Relaxed structures from a DFT study of randomly placed Al vacancies in Al3Zr (I4/mmm); D023 structure, 2.9 per 100 lattice sites, or 4% of the Al sites

They can include metastable forms, forms that only their symmetry keeps from distorting, and reference structures, such as a clean host or a free molecule. Many lattices were held, and may come from another functional. Learned potentials proposed many of the starting structures, and made any amorphous part.

A periodic cell (150 Al and 52 Zr atoms), relaxed in PBEsol with the lattice free:
202
Lattice="-7.9638 -11.9653 0.001 11.9438 -7.9757 0.0001 -0.0005 -0.001 17.1127" pbc="T T T"
Al -1.99 -15.951 0.001
Al 7.962 -9.971 0
Al -1.991 -7.974 -0.001
Al 5.969 -7.969 0.003
Al 9.952 -7.977 0
Al 7.956 -5.985 0.001
Al -1.993 -3.987 -0.001
Al -0.003 -1.993 -0.001
Zr 3.982 -15.953 2.021
Zr 0.029 -15.95 1.994
Zr -3.973 -11.968 2.023
Zr -0.004 -11.97 2.013
Zr 3.981 -11.967 2.019
Zr 7.957 -11.965 2.029
Zr -3.981 -7.977 2.031
Zr -0.004 -7.978 2.027
Zr 3.984 -7.977 2.023
Zr 7.955 -7.972 2.027
Zr -0.003 -3.987 2.028
Zr 3.949 -3.987 1.996
Zr 0.001 0 2.027
Al 1.987 -17.948 2.149
Al 1.988 -13.955 2.142
Al 5.969 -13.961 2.148
Al -5.97 -9.975 2.147
Al -1.989 -9.977 2.15
Al 1.987 -9.973 2.148
Al 5.968 -9.968 2.148
Al 9.948 -9.965 2.149
Al 1.989 -5.987 2.148
Al 1.992 -1.988 2.15
Al -1.992 -5.982 2.15
Al -1.987 -14.011 2.257
Al 5.971 -5.93 2.252
Al 3.978 -17.95 4.284
Al 5.974 -15.954 4.283
Al 1.976 -15.949 4.279
Al -3.942 -13.992 4.289
Al -0.025 -13.989 4.306
Al 3.977 -13.96 4.288
Al -5.959 -11.977 4.289
Al -1.992 -11.991 4.306
Al 1.982 -11.987 4.294
Al 5.965 -11.968 4.287
Al -3.979 -9.971 4.292
Al 0.005 -9.977 4.295
Al 3.975 -9.975 4.286
Al 7.955 -9.97 4.288
Al -1.987 -7.979 4.293
Al 2.002 -7.967 4.285
Al 5.971 -7.957 4.297
Al 9.936 -7.956 4.29
Al -3.982 -5.983 4.285
Al 0.004 -5.982 4.288
Al 4.019 -5.948 4.281
Al 7.922 -5.937 4.301
Al -1.991 -3.987 4.286
Al 2.003 -3.985 4.272
Al 0 -1.989 4.286
Al 4.037 -3.988 6.301
Al 3.977 -19.934 6.432
Al 3.973 -15.953 6.408
Al -0.047 -15.945 6.361
Al -3.983 -11.966 6.445
Al 0.008 -11.987 6.444
Al 3.971 -11.974 6.448
Al 7.959 -11.968 6.427
Al -3.982 -7.977 6.439
Al 0.013 -7.971 6.437
Al 3.974 -7.974 6.411
Al 7.957 -7.983 6.435
Al 0.01 -3.986 6.435
Zr 1.981 -17.937 6.548
Zr 2.006 -13.972 6.524
Zr 5.962 -13.964 6.542
Zr -2.004 -13.93 6.547
Zr -5.978 -9.964 6.542
Zr -1.982 -9.971 6.546
Zr 1.99 -9.973 6.549
Zr 5.961 -9.978 6.538
Zr 9.953 -9.974 6.535
Zr -1.985 -5.981 6.537
Zr 1.998 -5.974 6.533
Zr 2 -1.997 6.543
Zr 5.968 -6.014 6.564
Al 3.959 -17.893 8.598
Al 5.95 -15.954 8.592
Al -1.955 -15.921 8.574
Al 1.924 -15.916 8.591
Al -3.946 -13.99 8.594
Al 3.945 -13.998 8.597
Al -5.979 -11.96 8.568
Al -1.919 -12.005 8.585
Al 1.92 -12.015 8.576
Al 5.975 -11.974 8.568
Al -3.974 -9.987 8.569
Al 0.007 -9.951 8.575
Al 3.971 -9.967 8.596
Al 7.955 -9.976 8.568
Al -1.99 -7.97 8.567
Al 2.034 -7.967 8.591
Al 5.921 -7.987 8.596
Al 9.952 -7.973 8.564
Al -3.982 -5.981 8.569
Al 0.027 -5.979 8.578
Al 3.989 -5.95 8.588
Al 7.937 -6.001 8.575
Al -1.991 -3.989 8.568
Al 2.032 -3.983 8.578
Al 0.003 -1.99 8.565
Zr 1.942 -17.962 10.577
Zr -1.949 -13.952 10.603
Zr 1.961 -13.947 10.614
Zr 5.971 -13.943 10.582
Zr -5.955 -9.993 10.583
Zr -1.989 -9.959 10.582
Zr 1.976 -9.996 10.578
Zr 5.98 -10 10.584
Zr 9.956 -9.965 10.586
Zr -1.978 -5.985 10.588
Zr 2.024 -5.969 10.579
Zr 5.948 -5.97 10.572
Zr 1.978 -1.971 10.575
Al 3.972 -19.906 10.699
Al -3.962 -12.001 10.692
Al 3.967 -11.975 10.698
Al 7.964 -11.969 10.703
Al -4.009 -7.977 10.704
Al 0.044 -7.969 10.707
Al 7.917 -7.98 10.703
Al 0.036 -3.986 10.707
Al -0.007 -15.921 10.778
Al -0.007 -11.987 10.795
Al 3.967 -17.929 12.795
Al 1.996 -15.957 12.79
Al 5.954 -15.957 12.794
Al -3.969 -13.973 12.785
Al 3.967 -13.982 12.791
Al -5.971 -11.963 12.824
Al -1.992 -11.968 12.826
Al 1.997 -11.967 12.831
Al 5.964 -11.968 12.827
Al -3.974 -9.979 12.826
Al 0.003 -9.98 12.83
Al 3.977 -9.964 12.792
Al 7.957 -9.966 12.826
Al -1.984 -7.975 12.829
Al 2.008 -7.977 12.798
Al 5.956 -7.974 12.799
Al 9.946 -7.972 12.827
Al -3.984 -5.985 12.826
Al 0.017 -5.981 12.823
Al 3.989 -5.97 12.757
Al 7.945 -5.966 12.823
Al -1.987 -3.989 12.827
Al 2.012 -3.981 12.798
Al 5.95 -3.984 12.797
Al 0.003 -1.992 12.827
Al -1.96 -13.97 14.828
Al 1.956 -13.968 14.819
Al 1.991 -17.947 14.934
Al 5.966 -13.962 14.936
Al -5.974 -9.973 14.937
Al -1.995 -9.972 14.947
Al 1.997 -9.968 14.938
Al 5.967 -9.971 14.94
Al -1.987 -5.982 14.948
Al 1.998 -5.98 14.921
Al 5.962 -5.979 14.914
Al 1.994 -1.997 14.941
Al 9.95 -9.97 14.95
Zr -0.003 -15.976 15.093
Zr 3.984 -15.958 15.079
Zr -3.983 -11.97 15.09
Zr 3.983 -11.968 15.084
Zr 7.964 -11.967 15.089
Zr -0.004 -11.945 15.092
Zr -3.982 -7.974 15.084
Zr 0 -7.975 15.087
Zr 3.982 -7.973 15.078
Zr 7.958 -7.981 15.094
Zr -0.002 -3.987 15.088
Zr 3.979 -3.988 15.085
Zr -0.001 -0.002 15.087
Al 3.985 -17.95 17.108
Al 1.994 -15.951 17.092
Al 5.973 -15.958 17.107
Al -3.969 -13.961 17.107
Al -0.006 -13.961 17.086
Al 3.975 -13.963 17.098
Al -5.971 -11.965 17.11
Al -1.989 -11.981 17.105
Al 1.988 -11.97 17.096
Al 5.971 -11.966 17.106
Al -3.984 -9.973 17.11
Al 0.003 -9.97 17.108
Al 3.977 -9.97 17.107
Al 1.991 -7.976 17.109
Al -3.98 -5.984 17.11
Al -0.001 -5.982 17.109
Al 3.985 -5.983 17.111
Al 1.984 -3.989 17.104

A periodic cell (150 Al and 52 Zr atoms), relaxed in PBEsol with the lattice free:
202
Lattice="9.9621 1.9899 8.5691 1.991 13.9171 -8.5646 -9.9539 9.939 8.5619" pbc="T T T"
Zr 1.992 13.937 -6.517
Al -0.008 15.912 -6.435
Al 0.006 9.938 -4.287
Al 1.99 11.931 -4.296
Al 0.007 13.927 -4.292
Al 3.983 13.923 -4.29
Al 1.997 15.915 -4.29
Al 1.994 9.938 -2.15
Al -1.991 13.914 -2.156
Al 1.993 13.916 -2.158
Al 5.97 13.928 -2.158
Al 1.964 5.957 -2.147
Al -1.989 17.903 -2.15
Al 1.995 17.923 -2.126
Zr 0.017 7.962 -2.027
Zr -0.002 11.922 -2.025
Zr 3.986 11.926 -2.021
Zr 0.002 15.911 -2.023
Zr 3.979 15.921 -2.02
Zr 7.969 15.921 -2.024
Zr -3.976 19.895 -2.013
Al -0.029 1.959 -0.003
Al 2.032 3.913 -0.007
Al 3.985 5.922 0.001
Al -0.005 5.95 -0.033
Al -1.992 7.907 -0.03
Al 1.993 7.947 -0.002
Al 0.004 9.928 -0.003
Al 3.987 9.935 0.004
Al -1.991 11.925 -0.006
Al 1.992 11.926 -0.001
Al 5.975 11.926 0.005
Al -3.993 13.904 -0.006
Al -0.003 13.916 -0.002
Al 3.986 13.921 0.001
Al 7.938 13.931 -0.001
Al -1.985 15.923 0
Al 1.993 15.888 0
Al 5.963 15.933 0
Al 10.001 15.852 0
Al -3.995 17.909 0
Al 0.059 17.946 -0.002
Al 3.919 17.957 -0.001
Al -6.018 19.946 -0.001
Al -1.948 19.892 0.001
Al -3.956 21.905 0.002
Zr -0.004 3.967 2.006
Zr 3.982 3.978 2.049
Zr -3.981 7.946 2.022
Zr -0.002 7.944 2.02
Zr 3.987 7.943 2.032
Zr 7.973 7.95 2.039
Zr -3.983 11.912 2.012
Zr -0.001 11.925 2.021
Zr 3.982 11.925 2.025
Zr 7.972 11.939 2.022
Zr -3.98 15.906 2.023
Zr 0.005 15.909 2.023
Zr 3.978 15.912 2.025
Zr 7.969 15.908 2.024
Zr -7.961 19.874 2.05
Zr -3.979 19.897 2.02
Al 2.009 1.988 2.121
Al -5.971 13.907 2.145
Al 9.986 13.925 2.124
Al -5.973 17.899 2.148
Al -1.987 17.902 2.144
Al 1.997 17.926 2.129
Al 5.973 17.902 2.131
Zr -0.005 19.887 2.053
Zr 4.004 19.895 2.055
Al -5.996 21.876 2.111
Al -1.979 21.88 2.134
Al -1.991 5.96 2.169
Al 1.991 5.957 2.157
Al 5.976 5.96 2.184
Al -1.986 9.93 2.16
Al 1.995 9.931 2.178
Al 5.978 9.934 2.199
Al -1.993 13.911 2.157
Al 1.992 13.911 2.163
Al 5.97 13.919 2.162
Al 3.984 1.992 4.274
Al -1.987 3.986 4.286
Al 2.003 3.988 4.285
Al 5.973 3.985 4.285
Al -3.983 5.969 4.293
Al 0.004 5.964 4.295
Al 3.983 5.971 4.306
Al 7.975 5.97 4.309
Al 2.013 7.942 4.324
Al -1.992 7.95 4.292
Al 9.953 7.951 4.323
Al -3.993 9.934 4.287
Al 0.01 9.927 4.302
Al 3.977 9.918 4.325
Al 7.972 9.925 4.317
Al -5.977 11.924 4.286
Al -1.987 11.916 4.294
Al 1.999 11.919 4.301
Al 5.975 11.915 4.298
Al -7.955 13.912 4.285
Al -3.986 13.91 4.285
Al 0.012 13.91 4.29
Al 3.983 13.911 4.288
Al 7.969 13.911 4.28
Al -5.972 15.901 4.285
Al -1.982 15.903 4.284
Al 1.998 15.91 4.28
Al 5.979 15.907 4.279
Al -7.959 17.889 4.277
Al -3.983 17.893 4.28
Al 0.005 17.904 4.277
Al 3.989 17.905 4.276
Al 7.972 17.902 4.28
Al -5.976 19.883 4.275
Al -1.985 19.889 4.276
Al 1.997 19.892 4.271
Al 5.975 19.888 4.283
Al -3.984 21.876 4.273
Al 0.011 21.873 4.275
Al 3.979 21.87 4.282
Al -1.985 23.862 4.275
Al 5.98 7.952 4.354
Al 3.983 4.012 6.423
Al 7.962 4.008 6.414
Al 0.029 7.932 6.449
Al -3.973 7.959 6.427
Al -7.939 11.919 6.446
Al -4.006 11.921 6.444
Al 0.036 11.926 6.448
Al 3.963 11.891 6.443
Al 7.974 11.892 6.412
Al -3.977 15.897 6.417
Al 0.01 15.902 6.423
Al 3.989 15.902 6.415
Al -3.974 19.882 6.4
Al 0.011 19.887 6.419
Al 3.989 19.893 6.422
Al 0.03 23.867 6.427
Zr -1.99 5.97 6.511
Zr 1.999 5.961 6.51
Zr 5.963 6.004 6.542
Zr -5.977 9.924 6.524
Zr -1.975 9.942 6.547
Zr 1.98 9.93 6.511
Zr 5.973 9.909 6.548
Zr -5.974 13.929 6.502
Zr -1.985 13.906 6.54
Zr 2.004 13.922 6.51
Zr 5.977 13.895 6.54
Zr -5.971 17.881 6.539
Zr -1.985 17.893 6.538
Zr 2.001 17.894 6.546
Zr 5.982 17.895 6.54
Zr -1.981 21.881 6.543
Zr 1.996 21.866 6.516
Zr 9.98 5.935 6.551
Al 3.955 5.988 8.545
Al 7.959 6.002 8.537
Al 1.972 7.949 8.544
Al 5.951 7.958 8.533
Al 3.943 9.942 8.55
Al 5.989 3.997 8.555
Al -1.923 7.93 8.562
Al -7.964 9.942 8.564
Al -4.01 9.978 8.564
Al 0.066 10.023 8.559
Al -1.988 11.928 8.558
Al 6.002 11.898 8.554
Al -4.025 13.864 8.559
Al 0.056 13.863 8.563
Al 3.948 13.854 8.559
Al -1.986 15.884 8.563
Al 2.003 15.869 8.563
Al -3.973 17.886 8.567
Al 0.008 17.886 8.568
Al 3.988 17.894 8.567
Al -1.966 19.889 8.567
Al 2 19.921 8.568
Al 0.052 21.933 8.565
Zr 5.969 5.976 10.593
Zr -5.978 9.929 10.61
Zr 1.998 9.926 10.612
Zr -1.979 9.951 10.572
Zr -1.985 13.905 10.579
Zr 2.009 13.92 10.609
Zr 2.001 17.891 10.588
Al 0.009 7.94 10.662
Al 3.987 7.96 10.739
Al -4 11.924 10.692
Al 0.035 11.931 10.694
Al 3.969 11.915 10.671
Al 0.009 15.896 10.732
Al 0.009 19.883 10.729
Al 0.009 9.939 12.844
Al -1.979 11.934 12.839
Al 0.014 13.913 12.848
Al 3.976 9.944 12.855
Al 1.998 11.927 12.851
Al 1.974 9.945 15.015
Zr 0.004 11.949 15.085

A periodic cell (150 Al and 52 Zr atoms), relaxed in PBEsol with the lattice free:
202
Lattice="-11.9531 3.9829 -0.0008 -3.9854 -15.9343 0.0004 0.0009 -0.0006 17.1128" pbc="T T T"
Al -7.912 -13.9 0.013
Al -4.018 -13.903 0.02
Al -9.933 -11.972 0.02
Al -13.95 -11.87 0.033
Al -7.976 -9.957 0.006
Al -4.04 -10.017 0.003
Al -11.911 -9.914 0.025
Al -13.947 -7.991 0.03
Al -6.011 -7.973 0.003
Al -2.002 -7.988 0.002
Al -11.9 -6.026 0.009
Al -7.96 -5.972 0.003
Al -4.038 -5.932 0.004
Al -9.926 -3.951 0.017
Al -2.03 -3.983 0.001
Al -11.957 -1.994 0.01
Al -7.902 -2.031 0.025
Al -4.067 -2.045 0.015
Al -9.951 -0.023 0.013
Al -2.004 -0.044 0.004
Al -5.965 0.054 0.02
Al -11.948 1.992 0.006
Al -7.972 2.012 0.012
Zr -11.945 -11.945 2.002
Zr -7.951 -11.939 2.031
Zr -3.977 -11.941 2.049
Zr -11.967 -7.957 2.049
Zr -7.96 -7.97 2.034
Zr -3.991 -7.978 2.011
Zr -11.95 -3.986 2.018
Zr -7.983 -4.016 2.036
Zr -11.958 -0.004 2.024
Zr -7.966 0.031 2.004
Zr -3.981 -0.005 2.017
Zr -0.024 -0.007 2.015
Al -5.955 -13.924 2.124
Al -5.973 -9.978 2.103
Al -13.946 -6.001 2.124
Al -9.966 -5.998 2.11
Al -5.976 -5.963 2.11
Al -1.999 -5.984 2.13
Zr -3.972 -3.987 2.055
Al -1.999 -1.997 2.141
Al -9.964 2.028 2.133
Al -9.951 -13.9 2.246
Al -9.978 -9.968 2.216
Al -6.014 -2.005 2.234
Al -9.91 -1.989 2.26
Al -3.97 -13.939 4.234
Al -13.94 -11.933 4.226
Al -11.963 -9.954 4.236
Al -13.941 -7.991 4.237
Al -7.994 -13.929 4.268
Al -5.989 -11.953 4.253
Al -7.976 -9.975 4.256
Al -3.984 -9.964 4.264
Al -9.958 -7.972 4.265
Al -5.987 -7.982 4.256
Al -1.995 -7.972 4.271
Al -11.947 -5.973 4.268
Al -7.968 -5.969 4.251
Al -3.989 -5.968 4.268
Al -9.941 -3.967 4.263
Al -5.988 -3.979 4.264
Al -1.992 -3.987 4.273
Al -11.941 -1.994 4.284
Al -3.991 -1.997 4.279
Al -9.932 -0.019 4.276
Al -5.997 -0.015 4.27
Al -1.998 0.018 4.264
Al -11.942 1.985 4.271
Al -7.954 1.985 4.252
Al -11.909 -11.95 6.242
Al -8.014 -11.953 6.269
Al -7.972 -3.938 6.271
Al -7.974 -0.052 6.284
Al -3.987 -11.952 6.375
Al -11.958 -7.963 6.375
Al -7.965 -7.963 6.38
Al -3.994 -7.968 6.378
Al -11.955 -3.993 6.381
Al -3.982 -3.992 6.4
Al -11.952 0.003 6.387
Al -3.977 -0.001 6.384
Al -11.951 3.982 6.371
Zr -5.974 -13.939 6.534
Zr -13.949 -9.964 6.52
Zr -5.981 -9.961 6.537
Zr -9.961 -9.931 6.535
Zr -13.953 -5.972 6.531
Zr -9.954 -5.971 6.537
Zr -5.98 -5.974 6.537
Zr -1.993 -5.981 6.532
Zr -5.948 -2 6.54
Zr -1.991 -1.997 6.535
Zr -9.957 1.995 6.524
Zr -5.978 1.959 6.537
Zr -9.995 -1.998 6.553
Al -7.973 -13.938 8.542
Al -13.936 -11.952 8.542
Al -9.965 -11.953 8.526
Al -5.985 -11.952 8.548
Al -11.953 -9.963 8.537
Al -7.973 -9.966 8.545
Al -7.969 -5.963 8.548
Al -9.954 -3.982 8.55
Al -5.98 -3.983 8.547
Al -7.967 -1.995 8.533
Al -9.954 -0.002 8.544
Al -5.98 -0.008 8.544
Al -7.968 1.987 8.53
Al -3.983 -13.943 8.553
Al -3.987 -9.961 8.556
Al -13.944 -7.97 8.551
Al -9.964 -7.963 8.553
Al -5.974 -7.966 8.555
Al -1.996 -7.968 8.56
Al -11.954 -5.975 8.552
Al -3.983 -5.978 8.556
Al -1.989 -3.986 8.558
Al -11.959 -1.995 8.559
Al -3.979 -1.996 8.555
Al -1.989 -0.002 8.553
Al -11.946 1.989 8.55
Zr -5.981 -13.94 10.577
Zr -13.942 -9.963 10.575
Zr -9.961 -9.961 10.569
Zr -5.98 -9.963 10.576
Zr -13.945 -5.975 10.583
Zr -9.959 -5.976 10.577
Zr -5.979 -5.974 10.577
Zr -1.993 -5.98 10.588
Zr -9.957 -1.992 10.58
Zr -5.977 -1.994 10.574
Zr -1.989 -1.991 10.583
Zr -9.953 1.991 10.579
Zr -5.98 1.991 10.571
Al -3.984 -15.933 10.708
Al -11.948 -11.951 10.706
Al -7.975 -11.95 10.705
Al -3.986 -11.951 10.707
Al -11.951 -7.969 10.703
Al -7.969 -7.968 10.714
Al -3.99 -7.97 10.726
Al -11.95 -3.984 10.719
Al -7.968 -3.983 10.708
Al -3.986 -3.984 10.703
Al -11.952 -0.002 10.708
Al -7.965 -0.005 10.701
Al -3.986 -0.001 10.708
Al -7.979 -13.935 12.85
Al -3.988 -13.935 12.843
Al -13.94 -11.95 12.841
Al -11.948 -9.952 12.84
Al -3.984 -9.968 12.849
Al -13.943 -7.966 12.84
Al -11.953 -5.988 12.849
Al -13.944 -3.988 12.849
Al -1.993 -3.988 12.845
Al -11.947 -1.998 12.844
Al -7.968 -1.999 12.849
Al -3.989 -1.997 12.846
Al -9.952 0.001 12.843
Al -5.977 -0.002 12.849
Al -1.995 0.007 12.848
Al -11.949 1.996 12.842
Al -7.965 1.995 12.842
Al -5.984 -11.951 12.858
Al -9.961 -11.942 12.852
Al -7.969 -9.959 12.855
Al -9.954 -7.972 12.86
Al -5.98 -7.971 12.859
Al -7.965 -5.979 12.854
Al -3.985 -5.973 12.851
Al -9.957 -3.99 12.853
Al -5.98 -3.984 12.857
Al -9.962 -13.936 14.995
Al -5.98 -13.916 15.027
Al -13.944 -9.962 14.963
Al -5.979 -9.992 15.014
Al -9.963 -9.933 15.03
Al -13.946 -5.974 15.009
Al -9.956 -6.005 15.018
Al -5.981 -5.951 15.014
Al -1.994 -5.984 14.999
Al -9.953 -1.989 14.991
Al -5.982 -2.015 15.019
Al -1.998 -1.995 14.985
Al -9.958 2.003 15.002
Zr -3.989 -15.927 15.098
Zr -3.956 -11.958 15.067
Zr -11.946 -11.937 15.104
Zr -7.993 -11.949 15.075
Zr -11.978 -7.971 15.07
Zr -7.947 -7.973 15.079
Zr -4 -7.97 15.104
Zr -11.937 -3.989 15.105
Zr -7.986 -3.983 15.081
Zr -3.973 -3.985 15.061
Zr -11.954 -0.003 15.094
Zr -7.964 0.003 15.104
Zr -3.99 -0.002 15.102
